Relaxed structures: Mg7Y3Ru

In Mg7Y3Ru, one Ru atom in 4 was replaced by Ni or Ir. All runs used one cell of 44 atoms, in which the atoms and the lattice relaxed.

Mg7Y3Ru (P63/mmc), relaxed in r2SCAN (our DFT code):
{"group": "P6_3/mmc", "cell": {"a": 10.2, "c": 6.057}, "sites": [["Mg", "2c", "1/3", "2/3", 0.25], ["Mg", "6g", 0, 0.5, 0], ["Mg", "6h", 0.2263, 0.4527, 0.75], ["Ru", "2a", 0, 0, 0], ["Y", "6h", 0.1294, 0.2589, 0.25]]}

Mg7Y3Ru (P63/mmc), relaxed in PBEsol (our DFT code):
{"group": "P6_3/mmc", "cell": {"a": 10.116, "c": 6.009}, "sites": [["Mg", "2d", "1/3", "2/3", 0.75], ["Mg", "6g", 0, 0.5, 0], ["Mg", "6h", 0.2243, 0.4487, 0.25], ["Ru", "2a", 0, 0, 0], ["Y", "6h", 0.1295, 0.259, 0.75]]}

Mg7Y3Ru (P63/mmc), relaxed in vdW-DF2 (VASP):
{"group": "P6_3/mmc", "cell": {"a": 10.224, "c": 6.148}, "sites": [["Mg", "2d", "1/3", "2/3", 0.75], ["Mg", "6g", 0, 0.5, 0], ["Mg", "6h", 0.2252, 0.4503, 0.25], ["Ru", "2a", 0, 0, 0], ["Y", "6h", 0.133, 0.266, 0.75]]}

Mg7Y3Ru (P63/mmc), relaxed in HSE06 (our DFT code):
{"group": "P6_3/mmc", "cell": {"a": 10.221, "c": 6.073}, "sites": [["Mg", "2d", "1/3", "2/3", 0.75], ["Mg", "6g", 0, 0.5, 0], ["Mg", "6h", 0.225, 0.45, 0.25], ["Ru", "2a", 0, 0, 0], ["Y", "6h", 0.1281, 0.2562, 0.75]]}

Ni substituting for Ru in Mg7Y3Ru (P63/mmc), 1 in 4, relaxed in r2SCAN (our DFT code):
{"group": "P-3m1", "cell": {"a": 10.215, "c": 12.032}, "sites": [["Mg", "2d", "1/3", "2/3", 0.1248], ["Mg", "2d", "1/3", "2/3", 0.6261], ["Mg", "3e", 0, 0.5, 0], ["Mg", "3f", 0, 0.5, 0.5], ["Mg", "6i", 0.0006, 0.5003, 0.2497], ["Mg", "6i", 0.2263, 0.4525, 0.3751], ["Mg", "6i", 0.2271, 0.4543, 0.8751], ["Ni", "1a", 0, 0, 0], ["Ru", "1b", 0, 0, 0.5], ["Ru", "2c", 0, 0, 0.2431], ["Y", "6i", 0.1286, 0.2573, 0.6264], ["Y", "6i", 0.1307, 0.2613, 0.124]]}

Ni substituting for Ru in Mg7Y3Ru (P63/mmc), 1 in 4, relaxed in PBEsol (our DFT code):
{"group": "P-3m1", "cell": {"a": 10.126, "c": 11.947}, "sites": [["Mg", "2d", "1/3", "2/3", 0.1249], ["Mg", "2d", "1/3", "2/3", 0.6261], ["Mg", "3e", 0, 0.5, 0], ["Mg", "3f", 0, 0.5, 0.5], ["Mg", "6i", 0.0007, 0.5004, 0.2497], ["Mg", "6i", 0.2242, 0.4483, 0.3751], ["Mg", "6i", 0.2253, 0.4507, 0.875], ["Ni", "1a", 0, 0, 0], ["Ru", "1b", 0, 0, 0.5], ["Ru", "2c", 0, 0, 0.2441], ["Y", "6i", 0.1288, 0.2576, 0.6263], ["Y", "6i", 0.1305, 0.261, 0.1241]]}

Ni substituting for Ru in Mg7Y3Ru (P63/mmc), 1 in 4, relaxed in vdW-DF2 (VASP):
{"group": "P-3m1", "cell": {"a": 10.227, "c": 12.227}, "sites": [["Mg", "2d", "1/3", "2/3", 0.126], ["Mg", "2d", "1/3", "2/3", 0.6266], ["Mg", "3e", 0, 0.5, 0], ["Mg", "3f", 0, 0.5, 0.5], ["Mg", "6i", 0.0008, 0.5004, 0.2497], ["Mg", "6i", 0.2246, 0.4493, 0.375], ["Mg", "6i", 0.2256, 0.4513, 0.8751], ["Ni", "1a", 0, 0, 0], ["Ru", "1b", 0, 0, 0.5], ["Ru", "2c", 0, 0, 0.243], ["Y", "6i", 0.1323, 0.2646, 0.6264], ["Y", "6i", 0.1344, 0.2688, 0.1239]]}

Ni substituting for Ru in Mg7Y3Ru (P63/mmc), 1 in 4, relaxed in HSE06 (our DFT code):
{"group": "P-3m1", "cell": {"a": 10.229, "c": 12.074}, "sites": [["Mg", "2d", "1/3", "2/3", 0.1254], ["Mg", "2d", "1/3", "2/3", 0.6264], ["Mg", "3e", 0, 0.5, 0], ["Mg", "3f", 0, 0.5, 0.5], ["Mg", "6i", 0.0006, 0.5003, 0.2498], ["Mg", "6i", 0.2248, 0.4495, 0.3752], ["Mg", "6i", 0.2259, 0.4518, 0.875], ["Ni", "1a", 0, 0, 0], ["Ru", "1b", 0, 0, 0.5], ["Ru", "2c", 0, 0, 0.2433], ["Y", "6i", 0.1276, 0.2551, 0.6263], ["Y", "6i", 0.1299, 0.2598, 0.1245]]}

Ir substituting for Ru in Mg7Y3Ru (P63/mmc), 1 in 4, relaxed in r2SCAN (our DFT code):
{"group": "P-3m1", "cell": {"a": 10.218, "c": 12.088}, "sites": [["Ir", "1a", 0, 0, 0], ["Mg", "2d", "1/3", "2/3", 0.1248], ["Mg", "2d", "1/3", "2/3", 0.625], ["Mg", "3e", 0, 0.5, 0], ["Mg", "3f", 0, 0.5, 0.5], ["Mg", "6i", 0.0006, 0.5003, 0.25], ["Mg", "6i", 0.2265, 0.4529, 0.3757], ["Mg", "6i", 0.2271, 0.4543, 0.8745], ["Ru", "1b", 0, 0, 0.5], ["Ru", "2c", 0, 0, 0.2486], ["Y", "6i", 0.1291, 0.2582, 0.6254], ["Y", "6i", 0.1305, 0.261, 0.1256]]}

Ir substituting for Ru in Mg7Y3Ru (P63/mmc), 1 in 4, relaxed in PBEsol (our DFT code):
{"group": "P-3m1", "cell": {"a": 10.13, "c": 11.998}, "sites": [["Ir", "1a", 0, 0, 0], ["Mg", "2d", "1/3", "2/3", 0.1249], ["Mg", "2d", "1/3", "2/3", 0.625], ["Mg", "3e", 0, 0.5, 0], ["Mg", "3f", 0, 0.5, 0.5], ["Mg", "6i", 0.0006, 0.5003, 0.25], ["Mg", "6i", 0.2244, 0.4489, 0.3758], ["Mg", "6i", 0.2251, 0.4501, 0.8746], ["Ru", "1b", 0, 0, 0.5], ["Ru", "2c", 0, 0, 0.2486], ["Y", "6i", 0.1292, 0.2583, 0.6254], ["Y", "6i", 0.1307, 0.2614, 0.1257]]}

Ir substituting for Ru in Mg7Y3Ru (P63/mmc), 1 in 4, relaxed in vdW-DF2 (VASP):
{"group": "P-3m1", "cell": {"a": 10.233, "c": 12.29}, "sites": [["Ir", "1a", 0, 0, 0], ["Mg", "2d", "1/3", "2/3", 0.1251], ["Mg", "2d", "1/3", "2/3", 0.6248], ["Mg", "3e", 0, 0.5, 0], ["Mg", "3f", 0, 0.5, 0.5], ["Mg", "6i", 0.0008, 0.5004, 0.25], ["Mg", "6i", 0.225, 0.4501, 0.3757], ["Mg", "6i", 0.2259, 0.4519, 0.8745], ["Ru", "1b", 0, 0, 0.5], ["Ru", "2c", 0, 0, 0.2491], ["Y", "6i", 0.1328, 0.2657, 0.6253], ["Y", "6i", 0.1343, 0.2685, 0.126]]}

Ir substituting for Ru in Mg7Y3Ru (P63/mmc), 1 in 4, relaxed in HSE06 (our DFT code):
{"group": "P-3m1", "cell": {"a": 10.235, "c": 12.123}, "sites": [["Ir", "1a", 0, 0, 0], ["Mg", "2d", "1/3", "2/3", 0.125], ["Mg", "2d", "1/3", "2/3", 0.625], ["Mg", "3e", 0, 0.5, 0], ["Mg", "3f", 0, 0.5, 0.5], ["Mg", "6i", 0.0006, 0.5003, 0.25], ["Mg", "6i", 0.2251, 0.4503, 0.3758], ["Mg", "6i", 0.2259, 0.4517, 0.8745], ["Ru", "1b", 0, 0, 0.5], ["Ru", "2c", 0, 0, 0.2481], ["Y", "6i", 0.1277, 0.2555, 0.6255], ["Y", "6i", 0.1295, 0.259, 0.1257]]}
